Relaxed surfaces of Ti4Si5Al3 (Amm2)

Miller indices refer to the conventional cell with roughly a = 7.2 Å, b = 3.6 Å, c = 13.7 Å. A slab's termination, or an adsorbate's site, needn't be the most stable one. Unless it was free, the lattice is the bulk crystal's, which may come from another functional.

A (001) slab (6 Al, 10 Si and 8 Ti atoms), relaxed in RPBE with the first 8 atoms held:
24
Lattice="3.7009 0 0 0 7.3219 0 0 0 26.5198" pbc="T T F"
Ti 0 1.792 11.971
Ti 0 5.53 11.971
Si 1.85 3.661 12.304
Si 1.85 0 12.419
Si 1.85 1.847 14.101
Si 1.85 5.475 14.101
Ti 0 3.661 14.442
Ti 0 0 14.508
Si 0 1.842 7.504
Si 0 5.48 7.504
Ti 1.85 3.661 7.666
Ti 1.85 0 7.759
Si 0 0 9.83
Al 1.85 1.801 9.836
Al 0 3.661 9.826
Al 1.85 5.521 9.836
Si 1.85 0 16.637
Al 0 1.79 16.616
Al 1.85 3.661 16.626
Al 0 5.532 16.616
Ti 1.85 1.791 18.74
Ti 1.85 5.531 18.74
Si 0 3.661 18.872
Si 0 0 19.031

A (001) slab with H added as an adsorbate (12 Al, 1 H, 20 Si and 16 Ti atoms), relaxed in RPBE with the first 32 atoms held:
49
Lattice="-7.4018 0 0 -3.7009 -7.3219 0 0 0 26.5198" pbc="T T F"
Si -7.402 -5.48 6.254
Si -3.701 -5.48 6.254
Si -7.402 -1.842 6.254
Si -3.701 -1.842 6.254
Ti -5.551 -3.661 6.416
Ti -1.85 -3.661 6.416
Ti -5.551 0 6.509
Ti -1.85 0 6.509
Al -9.252 -5.521 8.586
Al -5.551 -5.521 8.586
Al -7.402 -3.661 8.576
Al -3.701 -3.661 8.576
Al -5.551 -1.801 8.586
Al -1.85 -1.801 8.586
Si -3.701 0 8.58
Si 0 0 8.58
Ti -7.402 -5.53 10.721
Ti -3.701 -5.53 10.721
Ti -7.402 -1.792 10.721
Ti -3.701 -1.792 10.721
Si -5.551 -3.661 11.054
Si -1.85 -3.661 11.054
Si -5.551 0 11.169
Si -1.85 0 11.169
Si -9.252 -5.475 12.851
Si -5.551 -5.475 12.851
Si -5.551 -1.847 12.851
Si -1.85 -1.847 12.851
Ti -7.402 -3.661 13.192
Ti -3.701 -3.661 13.192
Ti -3.701 0 13.258
Ti 0 0 13.258
Al -5.559 -3.661 15.342
Si -5.555 -7.316 15.377
Al -7.407 -5.542 15.357
Al -3.7 -5.537 15.364
Al -1.854 -3.661 15.364
Al -7.407 -1.78 15.357
Al -3.7 -1.785 15.364
Si -5.555 -0.005 15.377
Ti -5.543 -5.552 17.478
Ti -9.247 -5.501 17.514
Si -7.335 -3.661 17.521
Ti -5.543 -1.77 17.478
Ti -1.845 -1.821 17.514
Si -3.756 -3.661 17.579
Si -7.397 -7.32 17.788
Si -7.397 -0.002 17.788
H -2.271 -3.661 18.471

A (001) slab with H added as an adsorbate (12 Al, 1 H, 20 Si and 16 Ti atoms), relaxed in RPBE with the first 32 atoms held:
49
Lattice="-7.4018 0 0 -3.7009 -7.3219 0 0 0 26.5198" pbc="T T F"
Si -3.701 0 6.239
Si 0 0 6.239
Si -7.402 -3.661 6.397
Si -3.701 -3.661 6.397
Ti -9.252 -5.531 6.53
Ti -5.551 -5.531 6.53
Ti -5.551 -1.791 6.53
Ti -1.85 -1.791 6.53
Al -5.551 -3.661 8.644
Al -1.85 -3.661 8.644
Si -5.551 0 8.633
Si -1.85 0 8.633
Al -7.402 -5.532 8.653
Al -3.701 -5.532 8.653
Al -7.402 -1.79 8.653
Al -3.701 -1.79 8.653
Ti -7.402 -3.661 10.827
Ti -3.701 -3.661 10.827
Ti -3.701 0 10.762
Ti 0 0 10.762
Si -9.252 -5.475 11.169
Si -5.551 -5.475 11.169
Si -5.551 -1.847 11.169
Si -1.85 -1.847 11.169
Si -5.551 0 12.851
Si -1.85 0 12.851
Si -5.551 -3.661 12.966
Si -1.85 -3.661 12.966
Ti -7.402 -5.53 13.299
Ti -3.701 -5.53 13.299
Ti -7.402 -1.792 13.299
Ti -3.701 -1.792 13.299
Si -7.402 -7.314 15.427
Si -3.701 -7.317 15.433
Al -9.247 -5.518 15.427
Al -5.557 -5.518 15.427
Al -7.402 -3.654 15.442
Al -3.701 -3.654 15.42
Al -5.558 -1.796 15.425
Al -1.844 -1.796 15.425
Ti -5.551 -0.001 17.507
Ti -1.851 -0.001 17.507
Ti -5.523 -3.663 17.617
Ti -1.879 -3.663 17.617
Si -3.701 -5.545 17.667
Si -3.701 -1.779 17.678
Si -7.402 -5.467 17.793
Si -7.402 -1.859 17.774
H -3.701 -3.263 18.568

A (001) slab with H added as an adsorbate (12 Al, 1 H, 20 Si and 16 Ti atoms), relaxed in RPBE with the first 32 atoms held:
49
Lattice="-7.4018 0 0 -3.7009 -7.3219 0 0 0 26.5198" pbc="T T F"
Si -3.701 0 6.239
Si 0 0 6.239
Si -7.402 -3.661 6.397
Si -3.701 -3.661 6.397
Ti -9.252 -5.531 6.53
Ti -5.551 -5.531 6.53
Ti -5.551 -1.791 6.53
Ti -1.85 -1.791 6.53
Al -5.551 -3.661 8.644
Al -1.85 -3.661 8.644
Si -5.551 0 8.633
Si -1.85 0 8.633
Al -7.402 -5.532 8.653
Al -3.701 -5.532 8.653
Al -7.402 -1.79 8.653
Al -3.701 -1.79 8.653
Ti -7.402 -3.661 10.827
Ti -3.701 -3.661 10.827
Ti -3.701 0 10.762
Ti 0 0 10.762
Si -9.252 -5.475 11.169
Si -5.551 -5.475 11.169
Si -5.551 -1.847 11.169
Si -1.85 -1.847 11.169
Si -5.551 0 12.851
Si -1.85 0 12.851
Si -5.551 -3.661 12.966
Si -1.85 -3.661 12.966
Ti -7.402 -5.53 13.299
Ti -3.701 -5.53 13.299
Ti -7.402 -1.792 13.299
Ti -3.701 -1.792 13.299
Si -7.396 -7.313 15.444
Si -3.704 -7.315 15.433
Al -9.262 -5.532 15.425
Al -5.552 -5.509 15.425
Al -7.412 -3.657 15.426
Al -5.562 -1.793 15.419
Al -1.852 -1.792 15.445
Al -3.703 -3.654 15.451
Ti -5.526 -7.289 17.491
Ti -5.526 -0.003 17.513
Ti -9.249 -3.659 17.643
Ti -5.582 -3.681 17.579
Si -3.69 -5.488 17.749
Si -7.374 -1.834 17.72
Si -7.396 -5.483 17.785
Si -3.677 -1.86 17.793
H -2.747 -2.613 18.954

A (001) slab with H added as an adsorbate (12 Al, 1 H, 20 Si and 16 Ti atoms), relaxed in RPBE with the first 32 atoms held:
49
Lattice="-7.4018 0 0 -3.7009 -7.3219 0 0 0 26.5198" pbc="T T F"
Si -7.402 -5.48 6.254
Si -3.701 -5.48 6.254
Si -7.402 -1.842 6.254
Si -3.701 -1.842 6.254
Ti -5.551 -3.661 6.416
Ti -1.85 -3.661 6.416
Ti -5.551 0 6.509
Ti -1.85 0 6.509
Al -9.252 -5.521 8.586
Al -5.551 -5.521 8.586
Al -7.402 -3.661 8.576
Al -3.701 -3.661 8.576
Al -5.551 -1.801 8.586
Al -1.85 -1.801 8.586
Si -3.701 0 8.58
Si 0 0 8.58
Ti -7.402 -5.53 10.721
Ti -3.701 -5.53 10.721
Ti -7.402 -1.792 10.721
Ti -3.701 -1.792 10.721
Si -5.551 -3.661 11.054
Si -1.85 -3.661 11.054
Si -5.551 0 11.169
Si -1.85 0 11.169
Si -9.252 -5.475 12.851
Si -5.551 -5.475 12.851
Si -5.551 -1.847 12.851
Si -1.85 -1.847 12.851
Ti -7.402 -3.661 13.192
Ti -3.701 -3.661 13.192
Ti -3.701 0 13.258
Ti 0 0 13.258
Si -9.254 -7.321 15.425
Si -5.55 -7.321 15.425
Al -7.402 -5.529 15.363
Al -3.701 -5.536 15.376
Al -5.552 -3.657 15.394
Al -1.85 -3.657 15.394
Al -7.402 -1.782 15.381
Al -3.701 -1.791 15.367
Ti -9.268 -5.545 17.503
Ti -5.535 -5.545 17.503
Ti -5.568 -1.772 17.507
Ti -1.834 -1.772 17.507
Si -7.402 -3.665 17.611
Si -3.701 -3.65 17.611
Si -7.402 -7.319 17.703
Si -3.701 -7.319 18.398
H -7.402 -0.01 19.935
